Relaxed structures from a DFT study of an O vacancy holding one H in amorphous In-Ga oxide (In:Ga = 2:1)

They can include metastable forms and reference structures, such as a clean host or a free molecule. Learned potentials proposed many of the starting structures, and made any amorphous part.

A periodic cell (Ga24HIn48O107, charge +1), relaxed in r2SCAN:
180
Lattice="13.2815 0 0 0 13.2815 0 0 0 13.2815" pbc="T T T"
O 3.259 0.689 0.117
O 10.07 8.44 0.092
O 12.777 9.167 0.13
O 5.467 3.935 0.206
O 8.275 5.032 0.187
In 3.544 8.939 0.221
Ga 7.058 11.971 0.152
In 8.599 1.465 0.273
Ga 1.717 1.727 0.278
In 10.046 6.261 0.26
In 0.121 11.156 0.259
In 3.584 12.054 0.294
O 8.815 12.644 0.319
In 12.013 0.806 0.528
In 4.916 1.914 0.508
In 3.203 4.977 0.556
O 6.827 7.876 0.612
Ga 12.675 4.202 0.654
O 4.379 6.742 0.702
O 0.046 2.44 0.761
O 2.174 10.64 0.855
O 5.442 11.979 1.111
O 2.879 2.965 1.209
Ga 6.988 4.32 1.283
O 10.412 1.75 1.37
O 12.226 6.762 1.356
In 8.5 8.751 1.535
O 11.735 12.241 1.538
O 7.62 2.624 1.74
O 7.638 10.712 1.689
In 11.775 8.743 1.93
O 4.353 9.267 2.091
In 9.551 11.806 2.149
O 11.942 4.282 2.333
O 9.635 6.894 2.263
In 5.534 7.385 2.383
O 5.086 1.443 2.528
O 2.566 5.175 2.508
O 0.004 10.351 2.525
O 6.595 5.492 2.649
H 2.04 7.984 2.557
O 10.07 9.748 2.659
In 5.742 10.791 2.794
In 2.146 10.065 2.879
In 10.701 2.814 3.118
Ga 2.732 3.328 3.145
O 8.79 0.145 3.242
In 7.028 1.223 3.216
Ga 12.427 11.848 3.294
O 2.314 1.369 3.393
In 11.415 5.983 3.381
O 7.208 8.244 3.367
Ga 2.581 6.716 3.461
O 3.596 11.487 3.605
In 8.259 6.304 3.73
In 3.992 0.218 3.791
O 9.619 4.64 3.894
O 4.317 6.961 4.039
O 11.915 7.972 3.972
O 6.165 12.655 3.995
O 12.272 1.688 4.08
O 10.77 11.725 4.125
O 1.232 3.438 4.27
O 4.212 3.71 4.296
O 0.493 12.571 4.3
Ga 0.811 1.494 4.447
O 1.347 6.514 4.787
In 10.565 9.529 4.845
O 5.788 10.112 4.779
O 6.922 2.459 4.885
O 1.92 9.694 4.9
O 9.951 2.184 5.045
In 9.698 0.028 5.09
Ga 7.335 8.934 5.148
In 5.111 5.44 5.245
O 9.035 7.828 5.236
O 12.252 5.204 5.263
Ga 5.15 2.545 5.4
Ga 0.796 4.812 5.356
In 8.524 3.691 5.505
O 7.228 5.486 5.492
In 0.265 8.188 5.512
O 8.209 10.607 5.481
Ga 6.721 11.815 5.532
O 12.655 10.082 5.561
In 3.78 10.649 5.643
Ga 0.791 11.211 5.576
O 4.455 0.908 5.721
Ga 11.817 1.89 5.919
O 0.447 1.519 6.309
O 11.146 0.289 6.532
O 2.205 11.901 6.545
O 8.142 12.874 6.542
O 3.809 6.028 6.772
O 6.795 8.2 6.784
O 5.094 3.675 6.86
O 9.736 5.057 6.943
Ga 11.477 5.689 6.863
O 11.921 7.54 6.853
O 10.337 10.053 6.893
O 5.379 11.687 6.867
O 4.11 9.159 6.963
O 1.284 4.449 7.092
In 8.307 6.727 7.066
O 11.658 3.209 7.262
Ga 8.904 11.123 7.29
Ga 3.22 7.653 7.367
O 1.412 7.921 7.352
O 8.338 2.837 7.538
In 1.257 0.157 7.713
In 4.727 0.179 7.764
In 3.259 4.321 7.904
Ga 11.002 8.765 7.965
In 5.859 9.649 8.022
O 13.099 11.924 8.136
O 2.978 1.198 8.168
Ga 10 3.447 8.164
In 8.352 0.758 8.392
In 0.119 3.307 8.489
In 6.515 3.592 8.478
O 9.638 7.638 8.499
O 7.648 10.598 8.515
In 11.507 13.242 8.534
O 6.239 1.392 8.567
O 12.22 5.543 8.584
O 7.287 5.63 8.576
O 9.723 12.18 8.7
In 0.129 7.245 8.822
O 10.245 1.635 9.036
O 3.948 7.488 9.096
O 13.232 1.178 9.244
O 12.352 9.064 9.206
O 2.092 3.385 9.413
O 4.767 4.541 9.417
In 5.691 6.519 9.509
O 4.867 10.432 9.649
In 0.311 10.759 9.758
O 9.931 4.148 9.875
O 6.684 8.405 10.05
O 4.383 13.054 10.044
O 2.163 9.928 10.065
O 1.392 6.391 10.213
O 7.902 0.06 10.33
In 2.984 1.46 10.255
In 8.674 7.946 10.297
In 8.453 11.371 10.333
Ga 3.392 11.405 10.362
O 1.705 12.637 10.408
O 12.689 3.762 10.517
O 6.795 3.258 10.618
In 11.366 5.518 10.628
In 2.737 7.959 10.662
O 9.655 9.725 10.695
In 6.172 1.045 10.812
In 10.939 2.449 10.905
In 1.44 4.402 11.14
Ga 0.38 0.527 11.178
Ga 5.676 9.788 11.16
Ga 5.069 4.077 11.328
O 12.187 7.311 11.324
In 8.308 4.438 11.44
O 9.401 6.332 11.357
O 4.524 2.248 11.455
O 6.196 5.75 11.457
O 12.533 11.025 11.532
O 11.877 0.786 11.686
O 1.496 2.023 11.678
O 3.399 4.859 11.806
O 4.743 8.289 11.842
In 11.352 9.24 11.776
O 7.004 10.869 11.887
O 9.214 2.58 11.989
O 4.012 10.755 12.062
O 2.042 7.913 12.611
O 11.337 4.766 12.738
Ga 5.78 6.962 12.736
O 6.548 0.699 12.918
In 0.191 7.112 12.98
O 0.9 5.074 13.143
O 0.645 13.195 13.181

A periodic cell (Ga24HIn48O107, charge +1), relaxed in HSE06:
180
Lattice="13.2815 0 0 0 13.2815 0 0 0 13.2815" pbc="T T T"
O 10.027 8.411 0.078
Ga 7.057 11.97 0.145
O 3.261 0.689 0.16
O 5.469 3.905 0.204
O 8.28 5.002 0.166
In 10.014 6.262 0.248
In 3.533 8.939 0.226
O 12.743 9.186 0.15
In 8.617 1.464 0.281
Ga 1.724 1.74 0.272
In 0.117 11.158 0.258
In 3.588 12.055 0.277
O 8.802 12.652 0.347
In 12.02 0.814 0.529
In 4.932 1.895 0.511
Ga 12.678 4.217 0.649
In 3.204 4.965 0.562
O 6.83 7.856 0.619
O 0.045 2.449 0.738
O 4.372 6.734 0.703
O 2.177 10.656 0.859
O 5.441 11.958 1.095
O 2.873 2.968 1.225
Ga 6.992 4.305 1.269
O 10.425 1.74 1.396
O 12.274 6.791 1.397
In 8.498 8.745 1.541
O 11.733 12.249 1.536
O 7.611 2.603 1.725
O 7.639 10.701 1.693
In 11.8 8.749 1.962
O 4.359 9.267 2.078
In 9.541 11.8 2.158
O 11.94 4.293 2.326
O 9.64 6.876 2.258
In 5.541 7.375 2.374
O 5.101 1.42 2.523
O 2.571 5.178 2.507
O 0.013 10.357 2.527
O 6.622 5.494 2.619
H 2.06 7.998 2.554
O 10.08 9.743 2.649
In 5.739 10.796 2.788
In 2.155 10.085 2.873
In 10.724 2.825 3.125
In 7.034 1.222 3.223
Ga 2.744 3.339 3.159
O 8.775 0.124 3.259
Ga 12.42 11.849 3.284
O 2.334 1.387 3.44
In 11.42 5.988 3.375
O 7.207 8.23 3.365
Ga 2.587 6.716 3.459
O 3.595 11.501 3.616
In 8.262 6.299 3.724
In 4.002 0.225 3.799
O 9.626 4.642 3.904
O 4.33 6.938 4.024
O 11.902 7.972 3.988
O 6.165 12.653 3.993
O 12.294 1.736 4.104
O 10.765 11.722 4.119
O 1.261 3.459 4.301
O 4.236 3.721 4.297
O 0.477 12.572 4.29
Ga 0.826 1.53 4.474
O 1.347 6.528 4.783
In 10.571 9.522 4.843
O 5.779 10.115 4.765
O 6.931 2.468 4.878
O 1.927 9.701 4.881
O 9.953 2.183 5.034
In 9.702 0.03 5.087
Ga 7.328 8.932 5.142
O 9.02 7.825 5.231
O 12.257 5.218 5.268
In 5.11 5.446 5.26
Ga 5.163 2.557 5.404
Ga 0.797 4.833 5.374
In 8.531 3.691 5.502
O 7.224 5.482 5.478
In 0.267 8.19 5.515
O 8.189 10.604 5.491
Ga 0.796 11.21 5.541
Ga 6.714 11.811 5.525
O 12.666 10.075 5.555
In 3.774 10.649 5.644
O 4.478 0.918 5.72
Ga 11.82 1.896 5.93
O 0.448 1.509 6.326
O 11.144 0.296 6.524
O 2.186 11.891 6.54
O 8.154 12.872 6.538
O 3.811 6.031 6.779
O 11.923 7.538 6.844
O 6.789 8.212 6.781
O 5.084 3.674 6.87
O 9.732 5.061 6.947
Ga 11.471 5.692 6.866
O 10.332 10.043 6.878
O 5.372 11.698 6.859
O 4.109 9.166 6.965
O 1.282 4.452 7.108
In 8.291 6.732 7.058
O 11.661 3.211 7.274
O 1.419 7.904 7.344
Ga 8.902 11.117 7.284
Ga 3.229 7.657 7.381
O 8.336 2.844 7.538
In 1.246 0.137 7.72
In 4.728 0.192 7.758
In 3.26 4.335 7.915
Ga 11.002 8.756 7.951
In 5.857 9.664 8.009
O 2.964 1.164 8.176
Ga 9.998 3.451 8.162
O 13.089 11.931 8.179
In 8.346 0.757 8.379
In 0.129 3.288 8.494
In 6.509 3.598 8.479
O 7.252 5.637 8.545
O 9.612 7.661 8.482
O 7.646 10.591 8.508
In 11.496 13.237 8.519
O 6.239 1.397 8.559
O 12.197 5.573 8.597
O 9.723 12.17 8.693
In 0.135 7.24 8.804
O 10.236 1.622 9.024
O 3.942 7.476 9.113
O 13.218 1.18 9.238
O 12.361 9.045 9.181
O 2.094 3.391 9.413
O 4.766 4.54 9.421
In 5.689 6.516 9.526
O 4.868 10.413 9.648
In 0.294 10.739 9.768
O 9.953 4.128 9.881
O 2.155 9.938 10.046
O 4.386 13.048 10.026
O 6.693 8.387 10.08
In 2.988 1.453 10.249
O 1.384 6.419 10.218
O 7.884 0.042 10.296
In 8.682 7.944 10.294
In 8.446 11.362 10.314
Ga 3.394 11.405 10.351
O 1.706 12.642 10.415
O 12.695 3.77 10.512
O 6.807 3.265 10.611
In 11.372 5.518 10.642
In 2.724 7.987 10.66
O 9.644 9.722 10.713
In 6.176 1.038 10.801
In 10.95 2.427 10.876
In 1.441 4.425 11.128
Ga 0.39 0.525 11.184
Ga 5.681 9.783 11.157
Ga 5.067 4.068 11.331
O 9.387 6.312 11.329
O 4.537 2.231 11.431
In 8.332 4.403 11.437
O 12.163 7.318 11.357
O 6.159 5.749 11.466
O 12.531 10.993 11.536
O 11.892 0.796 11.692
O 1.513 2.008 11.673
O 3.386 4.818 11.824
In 11.326 9.236 11.808
O 4.735 8.307 11.86
O 7.002 10.878 11.875
O 9.25 2.559 11.996
O 3.998 10.764 12.05
O 2.022 7.951 12.603
Ga 5.766 6.969 12.738
O 11.338 4.807 12.753
O 6.551 0.694 12.901
In 0.182 7.13 12.991
O 0.891 5.092 13.127
O 0.637 13.189 13.183

A periodic cell (Ga24HIn48O107, charge -1), relaxed in r2SCAN:
180
Lattice="13.2815 0 0 0 13.2815 0 0 0 13.2815" pbc="T T T"
O 5.63 3.823 0.131
O 10.174 8.564 0.148
O 8.384 5.005 0.194
In 10.117 6.322 0.242
In 0.126 10.887 0.192
Ga 7.043 12.039 0.198
O 3.217 0.601 0.254
In 8.663 1.501 0.304
Ga 1.79 1.769 0.28
In 3.529 11.931 0.4
O 8.824 12.682 0.358
In 12.053 0.696 0.541
In 4.892 1.879 0.513
O 6.991 7.803 0.534
In 3.241 8.605 0.491
Ga 12.628 4.071 0.597
O 4.514 6.628 0.639
In 3.033 5.085 0.664
O 0.086 2.339 0.771
O 2.155 10.544 1.035
O 2.935 2.969 1.193
O 5.42 12.034 1.163
O 10.526 1.888 1.28
Ga 7.056 4.315 1.253
O 12.162 6.912 1.295
O 1.991 7.116 1.37
In 8.516 8.792 1.551
O 7.644 10.752 1.703
O 7.719 2.647 1.792
O 11.63 12.393 1.801
In 11.785 8.917 1.861
O 4.631 9.213 1.887
O 9.64 6.921 2.238
In 9.544 11.834 2.206
O 12.013 4.331 2.304
In 5.613 7.356 2.317
O 5.111 1.472 2.547
O 6.648 5.463 2.638
O 2.746 5.02 2.692
O 10.045 9.786 2.712
O 13.188 10.446 2.692
In 5.737 10.748 2.794
In 10.76 2.848 3.102
In 1.947 10.256 3.146
O 8.845 0.227 3.241
In 7.052 1.236 3.212
Ga 2.819 3.235 3.212
Ga 2.516 6.767 3.232
H 2.326 8.483 3.244
In 11.461 6.05 3.337
O 7.24 8.246 3.369
O 2.347 1.312 3.451
Ga 12.372 11.946 3.492
In 8.296 6.312 3.72
O 3.615 11.467 3.67
In 4.065 0.193 3.797
O 9.675 4.668 3.884
O 4.3 6.954 3.914
O 11.93 8.028 3.917
O 6.216 12.648 3.995
O 12.326 1.721 4.103
O 4.316 3.615 4.345
O 10.705 11.725 4.29
O 1.327 3.384 4.369
Ga 0.852 1.469 4.545
O 1.294 6.541 4.625
O 0.45 12.603 4.55
O 5.797 10.117 4.8
O 7.013 2.402 4.933
In 10.571 9.533 4.876
O 9.995 2.226 5.032
In 9.651 0.079 5.135
In 5.087 5.445 5.107
O 12.274 5.151 5.212
O 9.045 7.814 5.245
Ga 7.333 8.932 5.159
O 1.831 9.909 5.226
Ga 0.845 4.851 5.308
Ga 5.256 2.509 5.471
In 8.561 3.713 5.502
O 7.22 5.471 5.46
In 0.292 8.233 5.45
O 8.209 10.597 5.527
O 12.594 10.071 5.648
Ga 6.708 11.784 5.551
O 4.528 0.876 5.728
In 3.76 10.705 5.772
Ga 11.824 1.941 5.922
Ga 0.659 11.31 5.978
O 0.442 1.591 6.406
O 11.124 0.36 6.55
O 8.147 12.866 6.587
O 3.885 5.983 6.748
O 2.294 12.048 6.717
Ga 11.499 5.611 6.82
O 11.951 7.462 6.796
O 6.816 8.188 6.796
O 5.138 3.624 6.916
O 9.734 5.049 6.932
O 5.398 11.696 6.907
O 4.176 9.129 6.977
O 10.306 9.973 6.955
O 1.294 4.546 7.093
In 8.29 6.695 7.052
O 11.642 3.267 7.263
Ga 3.278 7.613 7.32
O 1.466 7.859 7.261
Ga 8.917 11.102 7.321
O 8.353 2.837 7.549
In 4.733 0.214 7.767
In 1.338 0.274 7.837
In 3.29 4.241 7.867
Ga 11.01 8.637 7.931
O 13.146 11.902 7.905
O 3.059 1.437 8.127
In 5.888 9.571 8.123
Ga 9.99 3.455 8.201
In 8.377 0.752 8.422
In 0.109 3.341 8.469
In 6.526 3.582 8.523
O 9.639 7.548 8.505
O 7.664 10.577 8.548
In 11.525 13.252 8.513
O 6.284 1.39 8.597
O 12.221 5.524 8.586
O 7.276 5.613 8.581
In 0.232 7.139 8.709
O 9.762 12.165 8.726
O 10.257 1.655 9.06
O 3.893 7.452 9.095
O 13.179 1.173 9.233
O 12.374 8.912 9.169
O 2.048 3.435 9.417
O 4.731 4.491 9.468
In 5.633 6.462 9.496
In 0.271 10.676 9.566
O 2.196 10.036 9.743
O 4.873 10.477 9.663
O 9.958 4.183 9.9
O 4.36 13.131 9.933
O 6.6 8.342 10.009
In 3.012 1.56 10.236
In 8.585 7.905 10.245
Ga 3.337 11.518 10.222
O 1.675 12.706 10.196
O 7.902 0.024 10.345
O 1.403 6.473 10.277
In 8.416 11.334 10.369
O 12.712 3.776 10.521
O 6.808 3.276 10.649
In 2.723 8.17 10.607
In 11.411 5.554 10.66
O 9.593 9.666 10.696
In 6.211 1.079 10.835
In 10.975 2.466 10.939
In 1.465 4.473 11.121
Ga 0.402 0.437 11.23
Ga 5.454 9.991 11.328
O 9.433 6.381 11.372
O 12.585 10.828 11.398
O 4.532 2.23 11.497
Ga 5.095 4.091 11.454
In 8.347 4.443 11.461
O 6.191 5.785 11.451
O 12.191 7.28 11.585
O 11.889 0.773 11.691
O 1.513 1.941 11.685
In 11.321 9.19 11.73
O 9.188 2.527 11.929
O 3.383 4.816 11.92
O 4.618 8.412 11.944
O 6.943 10.911 11.944
O 3.89 10.989 11.935
O 1.694 8.521 12.352
O 11.296 4.685 12.724
Ga 5.799 7.085 12.662
O 6.566 0.705 12.938
O 0.846 4.973 13.118
In 0.39 7.074 13.142
O 0.583 12.953 13.08

A periodic cell (Ga24HIn48O107, charge -1), relaxed in HSE06:
180
Lattice="13.2815 0 0 0 13.2815 0 0 0 13.2815" pbc="T T T"
O 5.666 3.795 0.113
O 10.143 8.54 0.132
O 8.421 4.963 0.167
In 10.107 6.327 0.238
In 0.137 10.758 0.201
Ga 7.036 12.053 0.213
In 8.717 1.498 0.324
Ga 1.845 1.856 0.289
O 3.213 0.631 0.376
In 3.479 11.96 0.416
O 8.81 12.694 0.394
In 4.923 1.875 0.529
O 7.005 7.779 0.528
In 3.24 8.604 0.541
In 12.092 0.677 0.588
Ga 12.634 4.087 0.59
O 4.501 6.653 0.626
O 0.112 2.347 0.735
In 3.01 5.133 0.668
O 2.176 10.526 1.066
O 5.392 12.005 1.137
O 2.974 3.029 1.193
Ga 7.085 4.304 1.232
O 10.568 1.887 1.296
O 12.152 6.924 1.298
O 1.977 7.133 1.399
In 8.505 8.79 1.549
O 7.634 10.75 1.708
O 7.73 2.627 1.776
In 11.781 8.918 1.863
O 4.673 9.195 1.882
O 11.594 12.416 1.851
O 9.636 6.913 2.229
In 9.532 11.826 2.223
O 12.025 4.345 2.298
In 5.63 7.338 2.308
O 5.131 1.473 2.556
O 6.689 5.469 2.594
O 2.76 5.05 2.689
O 10.042 9.78 2.696
O 13.185 10.439 2.721
In 5.718 10.753 2.79
In 10.781 2.869 3.101
In 7.062 1.24 3.221
Ga 2.85 3.277 3.221
H 2.385 8.525 3.25
In 1.929 10.286 3.183
O 8.828 0.207 3.258
In 11.459 6.055 3.332
Ga 2.532 6.785 3.253
O 7.241 8.237 3.366
O 2.372 1.354 3.456
Ga 12.354 11.927 3.51
In 8.302 6.316 3.714
O 3.595 11.491 3.693
In 4.067 0.207 3.802
O 9.69 4.68 3.887
O 4.327 6.944 3.912
O 11.921 8.022 3.918
O 6.203 12.652 3.99
O 12.341 1.76 4.081
O 4.343 3.658 4.347
O 10.685 11.7 4.308
O 1.345 3.429 4.35
Ga 0.865 1.529 4.511
O 1.311 6.563 4.641
O 0.431 12.583 4.554
O 5.774 10.121 4.788
O 7.025 2.421 4.922
In 10.574 9.516 4.867
O 10 2.231 5.006
In 9.65 0.081 5.131
In 5.092 5.473 5.146
O 12.289 5.173 5.218
O 9.034 7.814 5.234
Ga 7.314 8.935 5.152
Ga 0.852 4.87 5.319
O 1.83 9.918 5.253
O 7.224 5.465 5.438
Ga 5.271 2.534 5.457
In 8.579 3.716 5.497
In 0.291 8.23 5.468
O 8.166 10.602 5.536
Ga 6.674 11.781 5.546
O 4.527 0.914 5.717
O 12.591 10.047 5.663
In 3.749 10.709 5.803
Ga 11.84 1.955 5.902
Ga 0.642 11.313 5.989
O 0.45 1.603 6.341
O 11.13 0.378 6.511
O 8.153 12.873 6.579
O 2.273 12.059 6.741
Ga 11.501 5.594 6.832
O 3.891 5.983 6.78
O 11.954 7.448 6.803
O 6.805 8.178 6.777
O 5.137 3.615 6.923
O 9.73 5.043 6.933
O 10.274 9.958 6.929
O 5.358 11.744 6.884
In 8.278 6.693 7.034
O 4.177 9.135 7.012
O 1.311 4.505 7.09
O 11.641 3.282 7.249
O 1.466 7.829 7.266
Ga 8.896 11.097 7.304
Ga 3.277 7.615 7.354
O 8.357 2.816 7.548
In 4.691 0.249 7.753
In 1.305 0.31 7.793
In 3.294 4.218 7.866
Ga 10.999 8.637 7.904
O 13.124 11.899 7.893
O 3.018 1.493 8.107
Ga 9.994 3.433 8.194
In 5.891 9.511 8.173
In 8.367 0.733 8.408
In 0.11 3.343 8.477
In 6.53 3.565 8.518
O 7.253 5.578 8.527
O 9.627 7.55 8.474
O 7.632 10.594 8.528
In 11.522 13.25 8.458
O 6.263 1.385 8.623
O 12.239 5.53 8.601
In 0.208 7.175 8.715
O 9.761 12.155 8.706
O 10.251 1.627 9.047
O 13.146 1.237 9.087
O 3.902 7.437 9.122
O 12.356 8.932 9.139
O 2.045 3.477 9.452
O 4.738 4.451 9.474
In 5.634 6.417 9.481
In 0.253 10.697 9.573
O 2.17 10.004 9.717
O 4.863 10.466 9.688
O 4.211 13.121 9.849
O 10.009 4.136 9.903
O 6.631 8.259 9.913
In 3.019 1.625 10.209
In 8.593 7.862 10.221
Ga 3.277 11.503 10.171
O 1.512 12.571 10.203
O 7.883 0.002 10.317
O 1.402 6.533 10.266
In 8.389 11.314 10.341
O 12.739 3.776 10.543
In 2.744 8.196 10.618
O 6.854 3.293 10.653
In 11.429 5.53 10.678
O 9.545 9.643 10.706
In 6.275 1.139 10.854
In 11.048 2.391 10.895
In 1.471 4.58 11.096
O 9.442 6.348 11.344
Ga 0.467 0.278 11.392
Ga 5.381 10.114 11.396
O 12.573 10.753 11.41
O 4.561 2.217 11.474
Ga 5.105 4.1 11.474
In 8.437 4.371 11.462
O 6.128 5.807 11.454
O 12.19 7.28 11.577
O 11.968 0.741 11.723
O 1.563 1.796 11.699
In 11.278 9.165 11.725
O 9.276 2.464 11.926
O 3.371 4.781 11.943
O 6.926 10.949 11.946
O 3.823 11.084 11.921
O 4.632 8.489 11.968
O 1.73 8.502 12.374
Ga 5.784 7.129 12.649
O 11.302 4.714 12.738
O 6.573 0.712 12.938
O 0.842 5.01 13.105
In 0.373 7.111 13.161
O 0.57 12.817 13.17

A periodic cell (Ga24HIn48O107, charge +1), relaxed in r2SCAN:
180
Lattice="13.2815 0 0 0 13.2815 0 0 0 13.2815" pbc="T T T"
O 0.655 13.142 0.033
O 8.286 4.826 0.123
Ga 7.049 12.02 0.128
In 8.621 1.481 0.221
O 5.461 3.888 0.214
In 9.786 6.252 0.157
In 3.513 8.9 0.245
O 12.507 9.017 0.173
O 3.243 0.678 0.262
O 8.829 12.668 0.277
Ga 1.745 1.772 0.37
In 0.131 11.036 0.372
In 3.542 12.014 0.385
In 4.939 1.871 0.524
In 12.02 0.794 0.582
In 3.188 5.03 0.579
O 6.955 7.686 0.561
Ga 12.752 4.242 0.716
O 4.408 6.736 0.692
O 0.038 2.459 0.792
O 2.171 10.563 0.922
O 5.449 12.082 1.118
O 10.417 1.787 1.343
O 2.865 3.05 1.255
Ga 6.977 4.261 1.274
In 8.507 8.833 1.36
O 7.63 10.747 1.633
O 11.733 12.232 1.58
O 7.62 2.57 1.726
O 12.968 6.836 1.761
O 4.612 9.242 1.949
O 9.905 6.963 2.149
In 11.885 8.726 2.141
In 9.56 11.807 2.097
H 0.539 6.693 2.204
O 11.913 4.349 2.331
In 5.624 7.361 2.353
O 10.089 9.744 2.446
O 2.514 5.363 2.524
O 0.011 10.319 2.541
O 5.065 1.462 2.565
O 6.728 5.498 2.603
In 5.748 10.822 2.771
In 2.179 9.653 2.929
In 10.665 2.845 3.083
Ga 2.719 3.448 3.149
O 8.8 0.139 3.202
In 7.015 1.195 3.215
O 7.32 8.26 3.307
Ga 12.413 11.814 3.333
O 2.292 1.426 3.357
In 11.434 5.963 3.515
Ga 2.652 6.959 3.467
O 3.588 11.41 3.548
In 3.914 0.18 3.734
In 8.351 6.387 3.685
O 9.64 4.708 3.892
O 12.248 1.753 4.018
O 4.433 6.99 4.043
O 6.163 12.646 3.984
O 11.861 7.974 4.119
O 10.721 11.644 4.116
O 1.201 3.531 4.221
O 4.207 3.802 4.26
O 0.432 12.619 4.313
Ga 0.787 1.558 4.38
O 6.899 2.492 4.84
O 1.387 6.625 4.815
O 5.825 10.102 4.765
In 10.544 9.56 4.942
In 9.686 0.037 5.047
O 9.91 2.224 5.001
O 1.88 9.77 5.03
Ga 7.352 8.929 5.125
O 9.069 7.853 5.248
Ga 5.112 2.573 5.31
O 12.313 5.276 5.334
In 5.138 5.489 5.3
Ga 0.873 4.903 5.361
In 8.482 3.739 5.476
O 7.269 5.55 5.466
O 8.246 10.598 5.469
Ga 6.729 11.8 5.507
O 4.412 0.936 5.642
O 12.636 10.139 5.557
In 3.765 10.677 5.617
Ga 0.793 11.284 5.592
In 0.279 8.25 5.663
Ga 11.813 1.939 5.865
O 0.437 1.599 6.221
O 11.179 0.297 6.421
O 2.235 12.032 6.511
O 8.125 12.883 6.488
O 5.072 3.678 6.808
O 3.806 6.049 6.809
O 6.824 8.222 6.789
O 5.363 11.701 6.831
O 9.753 5.112 6.95
Ga 11.504 5.723 6.928
O 11.92 7.583 7.017
O 4.094 9.18 6.951
O 10.32 10.04 6.982
O 1.32 4.443 7.079
In 8.339 6.767 7.143
O 11.637 3.248 7.204
Ga 8.887 11.133 7.284
Ga 3.226 7.671 7.419
O 8.313 2.853 7.487
O 1.413 7.928 7.484
In 1.231 0.279 7.647
In 4.666 0.209 7.671
In 3.257 4.306 7.912
In 5.842 9.688 7.974
O 2.972 1.281 8.148
Ga 9.985 3.443 8.095
Ga 10.936 8.802 8.136
O 13.152 11.963 8.097
In 8.313 0.761 8.34
In 6.473 3.566 8.431
In 11.514 13.239 8.422
O 6.204 1.372 8.505
In 0.089 3.37 8.482
O 7.257 5.578 8.527
O 7.608 10.645 8.496
O 12.296 5.495 8.616
O 9.701 12.231 8.639
O 9.611 7.64 8.685
O 10.219 1.607 8.931
In 0.08 7.301 8.957
O 13.145 1.281 9.091
O 4.021 7.53 9.125
O 12.373 9.199 9.262
O 2.053 3.392 9.434
O 4.76 4.521 9.411
In 5.745 6.514 9.528
O 4.96 10.396 9.687
In 0.403 10.853 9.75
O 9.984 4.064 9.823
O 2.235 9.969 10.036
O 4.343 13.038 9.981
In 2.915 1.447 10.243
O 6.787 8.344 10.237
O 7.883 0.089 10.298
O 1.415 6.397 10.27
In 8.44 11.409 10.299
Ga 3.496 11.372 10.38
O 1.671 12.689 10.439
O 9.788 9.859 10.493
O 6.771 3.177 10.576
O 12.672 3.763 10.627
In 11.351 5.476 10.625
In 8.778 8.016 10.628
In 2.76 7.979 10.671
In 6.112 1.006 10.758
In 11.028 2.309 10.763
O 12.202 7.352 11.125
In 1.458 4.388 11.165
Ga 5.749 9.732 11.193
Ga 5.045 4.039 11.321
In 8.318 4.295 11.335
O 9.385 6.137 11.289
Ga 0.443 0.394 11.433
O 4.484 2.207 11.444
O 6.183 5.679 11.451
In 11.407 9.302 11.648
O 12.718 10.983 11.622
O 11.924 0.709 11.718
O 1.496 1.982 11.754
O 3.409 4.843 11.826
O 4.725 8.282 11.863
O 7.053 10.864 11.897
O 9.384 2.564 11.968
O 4.042 10.782 12.1
O 1.946 7.987 12.59
Ga 5.774 6.929 12.697
O 9.654 8.35 12.839
O 6.566 0.715 12.867
O 11.604 5.294 12.904
In 0.11 7.045 12.857
O 0.971 5.077 13.17
